Relaxed surfaces of CaC12 (P6/mmm)

Miller indices refer to the conventional cell with roughly a = 4.3 Å, c = 8.5 Å. A slab's termination, or an adsorbate's site, needn't be the most stable one. Unless it was free, the lattice is the bulk crystal's, which may come from another functional.

A (0001) slab (12 C and 1 Ca atoms), relaxed in RPBE with the first 6 atoms held:
13
Lattice="4.287 0 0 -2.1435 3.7126 0 0 0 20.5255" pbc="T T F"
C 1.428 0 9.748
C 2.859 0 9.748
C -0.714 1.237 9.748
C 0.714 1.237 9.748
C -1.429 2.476 9.748
C 1.429 2.476 9.748
Ca 0 0 7.286
C 1.429 0 14.515
C 2.858 0 14.515
C -0.714 1.238 14.515
C 0.714 1.238 14.515
C -1.429 2.475 14.515
C 1.429 2.475 14.515

A (0001) slab (36 C and 3 Ca atoms), relaxed in RPBE with the first 18 atoms held:
39
Lattice="0 7.4253 0 -6.4305 3.7126 0 0 0 20.5255" pbc="T T F"
C -0.714 1.238 4.76
C -2.858 2.475 4.76
C -1.429 2.475 4.76
C -5.001 3.713 4.76
C -3.572 3.713 4.76
C -0.714 3.713 4.76
C -5.716 4.95 4.76
C -2.858 4.95 4.76
C -1.429 4.95 4.76
C -5.001 6.188 4.76
C -3.572 6.188 4.76
C -0.714 6.188 4.76
C -5.716 7.425 4.76
C -2.858 7.425 4.76
C -1.429 7.425 4.76
C -5.001 8.663 4.76
C -3.572 8.663 4.76
C -5.716 9.9 4.76
C -0.393 1.421 9.53
C -2.537 2.662 9.53
C -1.109 2.662 9.53
C -4.682 3.898 9.53
C -3.25 3.898 9.53
C -0.396 3.898 9.531
C -5.396 5.134 9.53
C -2.537 5.134 9.53
C -1.109 5.134 9.531
C -4.68 6.374 9.529
C -3.253 6.374 9.53
C -0.393 6.374 9.53
C -5.394 7.61 9.53
C -2.539 7.61 9.53
C -1.107 7.61 9.529
C -4.68 8.847 9.53
C -3.253 8.847 9.53
C -5.396 10.087 9.53
Ca -6.108 3.895 11.954
Ca -1.83 3.894 11.953
Ca -3.968 7.613 11.954

A (0001) slab with CO added as an adsorbate (37 C, 3 Ca and 1 O atoms), relaxed in RPBE with the first 18 atoms held:
41
Lattice="0 7.4253 0 -6.4305 3.7126 0 0 0 20.5255" pbc="T T F"
C -0.714 1.238 4.76
C -2.858 2.475 4.76
C -1.429 2.475 4.76
C -5.001 3.713 4.76
C -3.572 3.713 4.76
C -0.714 3.713 4.76
C -5.716 4.95 4.76
C -2.858 4.95 4.76
C -1.429 4.95 4.76
C -5.001 6.188 4.76
C -3.572 6.188 4.76
C -0.714 6.188 4.76
C -5.716 7.425 4.76
C -2.858 7.425 4.76
C -1.429 7.425 4.76
C -5.001 8.663 4.76
C -3.572 8.663 4.76
C -5.716 9.9 4.76
C -0.634 1.283 9.525
C -2.776 2.52 9.543
C -1.349 2.522 9.525
C -2.775 4.994 9.549
C -2.78 7.472 9.541
C -1.349 7.474 9.543
C -3.493 8.707 9.541
C -5.637 9.95 9.549
C -4.925 3.756 9.553
C -3.492 3.759 9.556
C -0.637 3.755 9.556
C -5.64 4.996 9.556
C -1.353 4.995 9.553
C -4.924 6.236 9.57
C -3.494 6.237 9.574
C -0.634 6.235 9.556
C -5.635 7.468 9.57
C -4.92 8.706 9.574
Ca -2.173 3.734 12.022
Ca -6.427 11.101 12.022
Ca -3.922 7.636 12.055
C -1.975 1.335 12.634
O -0.872 1.972 12.848

A (0001) slab with H added as an adsorbate (36 C, 3 Ca and 1 H atoms), relaxed in RPBE with the first 18 atoms held:
40
Lattice="0 7.4253 0 -6.4305 3.7126 0 0 0 20.5255" pbc="T T F"
C -0.714 1.238 4.76
C -2.858 2.475 4.76
C -1.429 2.475 4.76
C -5.001 3.713 4.76
C -3.572 3.713 4.76
C -0.714 3.713 4.76
C -5.716 4.95 4.76
C -2.858 4.95 4.76
C -1.429 4.95 4.76
C -5.001 6.188 4.76
C -3.572 6.188 4.76
C -0.714 6.188 4.76
C -5.716 7.425 4.76
C -2.858 7.425 4.76
C -1.429 7.425 4.76
C -5.001 8.663 4.76
C -3.572 8.663 4.76
C -5.716 9.9 4.76
C -0.546 1.14 9.501
C -2.689 2.378 9.501
C -1.261 2.378 9.501
C -4.836 3.615 9.527
C -3.404 3.615 9.528
C -0.547 3.615 9.528
C -5.548 4.853 9.528
C -2.688 4.851 9.526
C -1.263 4.851 9.527
C -4.832 6.093 9.527
C -3.404 6.091 9.528
C -0.546 6.091 9.528
C -5.545 7.328 9.526
C -2.69 7.328 9.501
C -1.26 7.328 9.501
C -4.833 8.565 9.528
C -3.404 8.565 9.501
C -5.549 9.806 9.527
Ca -1.979 3.469 11.938
Ca -6.396 3.693 11.939
Ca -3.994 7.405 11.938
H -1.98 1.143 12.418

A (0001) slab with OH added as an adsorbate (36 C, 3 Ca, 1 H and 1 O atoms), relaxed in RPBE with the first 18 atoms held:
41
Lattice="0 7.4253 0 -6.4305 3.7126 0 0 0 20.5255" pbc="T T F"
C -0.714 1.238 4.76
C -2.858 2.475 4.76
C -1.429 2.475 4.76
C -5.001 3.713 4.76
C -3.572 3.713 4.76
C -0.714 3.713 4.76
C -5.716 4.95 4.76
C -2.858 4.95 4.76
C -1.429 4.95 4.76
C -5.001 6.188 4.76
C -3.572 6.188 4.76
C -0.714 6.188 4.76
C -5.716 7.425 4.76
C -2.858 7.425 4.76
C -1.429 7.425 4.76
C -5.001 8.663 4.76
C -3.572 8.663 4.76
C -5.716 9.9 4.76
C -0.715 1.237 9.559
C -2.857 2.475 9.559
C -1.43 2.475 9.559
C -5.005 3.712 9.597
C -3.572 3.712 9.599
C -0.715 3.712 9.599
C -2.856 4.948 9.597
C -1.431 4.948 9.597
C -5.717 4.95 9.599
C -5 6.191 9.597
C -3.572 6.188 9.599
C -0.715 6.188 9.599
C -5.713 7.425 9.597
C -2.858 7.426 9.559
C -1.429 7.426 9.559
C -5.001 8.663 9.599
C -3.572 8.662 9.559
C -5.717 9.903 9.597
Ca -0.15 0.087 11.998
Ca -2.143 3.539 11.998
Ca -4.137 7.512 11.998
O -2.143 1.238 12.747
H -2.143 1.238 13.723

A (0001) slab (24 C and 2 Ca atoms), relaxed in r2SCAN+rVV10 with the first 7 atoms held:
26
Lattice="4.287 0 0 -2.1435 3.7126 0 0 0 28.238" pbc="T T F"
C 1.428 0 12.985
C 2.859 0 12.985
C -0.714 1.237 12.985
C 0.714 1.237 12.985
C -1.43 2.476 12.985
C 1.43 2.476 12.985
Ca 0 0 15.253
Ca 0 0 7.498
C 1.427 0 9.827
C 2.86 0 9.827
C -0.713 1.236 9.827
C 0.713 1.236 9.827
C -1.43 2.477 9.827
C 1.43 2.477 9.827
C 1.428 0 17.52
C 2.859 0 17.52
C -0.714 1.236 17.52
C 0.714 1.236 17.52
C -1.43 2.476 17.52
C 1.43 2.476 17.52
C 1.429 0 20.933
C 2.858 0 20.933
C -0.715 1.238 20.933
C 0.715 1.238 20.933
C -1.429 2.475 20.933
C 1.429 2.475 20.933

A (0001) slab (24 C and 2 Ca atoms), relaxed in r2SCAN+rVV10:
26
Lattice="4.287 0 0 -2.1435 3.7126 0 0 0 27.3007" pbc="T T F"
C 1.428 0 7.536
C 2.859 0 7.536
C -0.714 1.237 7.536
C 0.714 1.237 7.536
C -1.43 2.476 7.536
C 1.43 2.476 7.536
Ca 0 0 9.802
C 1.428 0 12.052
C 2.859 0 12.052
C -0.714 1.236 12.052
C 0.714 1.236 12.052
C -1.43 2.476 12.052
C 1.43 2.476 12.052
C 1.428 0 15.248
C 2.859 0 15.248
C -0.714 1.236 15.248
C 0.714 1.236 15.248
C -1.43 2.476 15.248
C 1.43 2.476 15.248
Ca 0 0 17.499
C 1.428 0 19.764
C 2.859 0 19.764
C -0.714 1.237 19.764
C 0.714 1.237 19.764
C -1.43 2.476 19.764
C 1.43 2.476 19.764

A (10-13) slab (60 C and 5 Ca atoms), relaxed in r2SCAN+rVV10:
65
Lattice="4.287 0 0 2.1435 13.5651 0 0 0 25.8109" pbc="T T F"
Ca 4.288 4.459 7.002
C 3.638 6.932 7.013
C 4.935 6.932 7.014
C 0.692 2.324 7.821
C 3.597 2.324 7.821
C 1.437 6.574 8.14
C 2.85 6.574 8.14
C 1.423 1.138 8.189
C 2.866 1.138 8.189
C 0.717 0.089 8.854
C 3.572 0.089 8.854
C 3.576 6.071 9.275
C 4.998 6.071 9.275
Ca 2.144 3.053 9.622
C 3.574 12.649 9.569
C 5.002 12.65 9.569
C 2.858 11.643 10.277
C 5.717 11.643 10.277
C 1.433 5.445 10.354
C 2.854 5.445 10.354
C 3.576 10.632 10.997
C 5 10.632 10.997
C 3.577 4.624 11.276
C 4.997 4.624 11.276
C 2.859 9.592 11.666
C 5.716 9.592 11.666
C 1.43 3.693 12.099
C 2.857 3.693 12.099
C 3.576 8.565 12.35
C 4.999 8.565 12.35
C 0.714 2.678 12.794
C 3.572 2.678 12.794
Ca 2.143 11.889 12.905
C 1.429 7.534 13.017
C 2.858 7.534 13.017
C 1.432 1.647 13.461
C 2.855 1.647 13.461
C 3.574 6.519 13.712
C 5.001 6.519 13.712
C 0.714 0.62 14.145
C 3.572 0.62 14.145
C 1.433 5.589 14.535
C 2.854 5.588 14.535
C 3.574 13.145 14.814
C 4.998 13.145 14.814
C 3.576 4.767 15.457
C 4.998 4.767 15.457
C 2.857 12.134 15.534
C 5.716 12.134 15.534
Ca 4.286 7.159 16.189
C 3.572 11.128 16.242
C 5 11.128 16.242
C 1.432 4.141 16.535
C 2.855 4.141 16.535
C 2.859 10.123 16.957
C 5.713 10.123 16.957
C 3.565 9.074 17.621
C 5.008 9.074 17.622
C 0.707 3.638 17.671
C 3.581 3.638 17.671
C 1.452 7.888 17.99
C 2.834 7.888 17.99
C 1.495 3.28 18.797
C 2.792 3.28 18.797
Ca 2.143 5.753 18.808

A (0001) slab with C24 beyond the crystal's formula (72 C and 4 Ca atoms), relaxed in r2SCAN+rVV10:
76
Lattice="4.287 0 0 0 7.4253 0 0 0 35.044" pbc="T T F"
C 1.431 0 7.62
C 2.856 0 7.62
C 0.715 1.245 7.62
C 3.572 1.245 7.62
C 0.715 6.18 7.62
C 3.572 6.18 7.62
C 1.43 2.483 7.672
C 2.857 2.483 7.672
C 0.718 3.713 7.683
C 3.569 3.713 7.683
C 1.43 4.942 7.672
C 2.857 4.942 7.672
Ca 0 0 9.84
C 1.431 2.483 11.998
C 2.856 2.483 11.998
C 0.717 3.713 11.984
C 3.57 3.713 11.984
C 1.431 4.942 11.998
C 2.856 4.942 11.998
C 1.43 0 12.059
C 2.857 0 12.059
C 0.715 1.245 12.054
C 3.572 1.245 12.054
C 0.715 6.18 12.054
C 3.572 6.18 12.054
C 1.428 0 15.263
C 2.859 0 15.263
C 0.713 1.236 15.262
C 3.573 1.236 15.262
C 1.43 2.476 15.261
C 2.856 2.476 15.261
C 0.715 3.713 15.262
C 3.572 3.713 15.262
C 1.43 4.949 15.261
C 2.856 4.949 15.261
C 0.713 6.189 15.262
C 3.573 6.189 15.262
Ca 0 0 17.524
Ca 2.143 3.713 17.52
C 1.429 0 19.782
C 2.858 0 19.782
C 0.713 1.236 19.783
C 3.574 1.236 19.783
C 1.43 2.476 19.782
C 2.857 2.476 19.782
C 0.715 3.713 19.781
C 3.572 3.713 19.781
C 1.43 4.949 19.782
C 2.857 4.949 19.782
C 0.713 6.189 19.783
C 3.574 6.189 19.783
C 0.713 1.23 23.046
C 3.574 1.23 23.046
C 1.429 2.468 22.99
C 2.858 2.468 22.99
C 0.713 3.713 22.985
C 3.574 3.713 22.985
C 1.429 4.957 22.99
C 2.858 4.957 22.99
C 0.713 6.195 23.046
C 3.574 6.195 23.046
C 1.427 0 23.06
C 2.86 0 23.06
Ca 2.143 3.713 25.204
C 1.425 0 27.361
C 2.861 0 27.361
C 0.714 1.23 27.372
C 3.573 1.23 27.372
C 1.429 2.468 27.424
C 2.858 2.468 27.424
C 0.713 3.713 27.424
C 3.574 3.713 27.424
C 1.429 4.958 27.424
C 2.858 4.958 27.424
C 0.714 6.196 27.372
C 3.573 6.196 27.372

A (0001) slab with C24 beyond the crystal's formula (36 C and 1 Ca atoms), relaxed in r2SCAN+rVV10:
37
Lattice="4.287 0 0 -2.1435 3.7126 0 0 0 35.044" pbc="T T F"
C 1.429 0 8.321
C 2.858 0 8.321
C -0.714 1.238 8.321
C 0.714 1.238 8.321
C -1.429 2.475 8.321
C 1.429 2.475 8.321
C 1.429 0 11.852
C 2.858 0 11.852
C -0.715 1.238 11.852
C 0.715 1.238 11.852
C -1.429 2.475 11.852
C 1.429 2.475 11.852
C 1.428 0 15.25
C 2.859 0 15.25
C -0.714 1.236 15.25
C 0.714 1.236 15.25
C -1.43 2.476 15.25
C 1.43 2.476 15.25
Ca 0 0 17.522
C 1.428 0 19.794
C 2.859 0 19.794
C -0.714 1.236 19.794
C 0.714 1.236 19.794
C -1.43 2.476 19.794
C 1.43 2.476 19.794
C 1.429 0 23.192
C 2.858 0 23.192
C -0.715 1.238 23.192
C 0.715 1.238 23.192
C -1.429 2.475 23.192
C 1.429 2.475 23.192
C 1.429 0 26.723
C 2.858 0 26.723
C -0.714 1.238 26.723
C 0.714 1.238 26.723
C -1.429 2.475 26.723
C 1.429 2.475 26.723

A (0001) slab (48 C and 4 Ca atoms), relaxed in r2SCAN+rVV10:
52
Lattice="4.287 0 0 0 7.4253 0 0 0 30.5067" pbc="T T F"
Ca 0 0 7.463
C 1.431 2.482 9.726
C 2.856 2.482 9.726
C 0.716 3.713 9.722
C 3.571 3.713 9.722
C 1.431 4.943 9.726
C 2.856 4.943 9.726
C 1.431 0 9.763
C 2.856 0 9.763
C 0.714 1.243 9.761
C 3.573 1.243 9.761
C 0.714 6.182 9.761
C 3.573 6.182 9.761
C 1.428 0 12.988
C 2.859 0 12.988
C 0.713 1.237 12.988
C 3.574 1.237 12.988
C 1.431 2.476 12.985
C 2.856 2.476 12.985
C 0.715 3.713 12.989
C 3.572 3.713 12.989
C 1.431 4.949 12.985
C 2.856 4.949 12.985
C 0.713 6.189 12.988
C 3.574 6.189 12.988
Ca 0 0 15.253
Ca 2.143 3.713 15.253
C 1.428 0 17.518
C 2.859 0 17.518
C 0.713 1.237 17.519
C 3.574 1.237 17.519
C 1.431 2.476 17.521
C 2.856 2.476 17.521
C 0.715 3.713 17.518
C 3.572 3.713 17.518
C 1.431 4.949 17.521
C 2.856 4.949 17.521
C 0.713 6.189 17.519
C 3.574 6.189 17.519
C 1.431 0 20.744
C 2.856 0 20.744
C 0.714 1.243 20.745
C 3.573 1.243 20.745
C 0.714 6.182 20.745
C 3.573 6.182 20.745
C 1.431 2.482 20.781
C 2.856 2.482 20.781
C 0.716 3.713 20.785
C 3.571 3.713 20.785
C 1.431 4.943 20.781
C 2.856 4.943 20.781
Ca 0 0 23.044
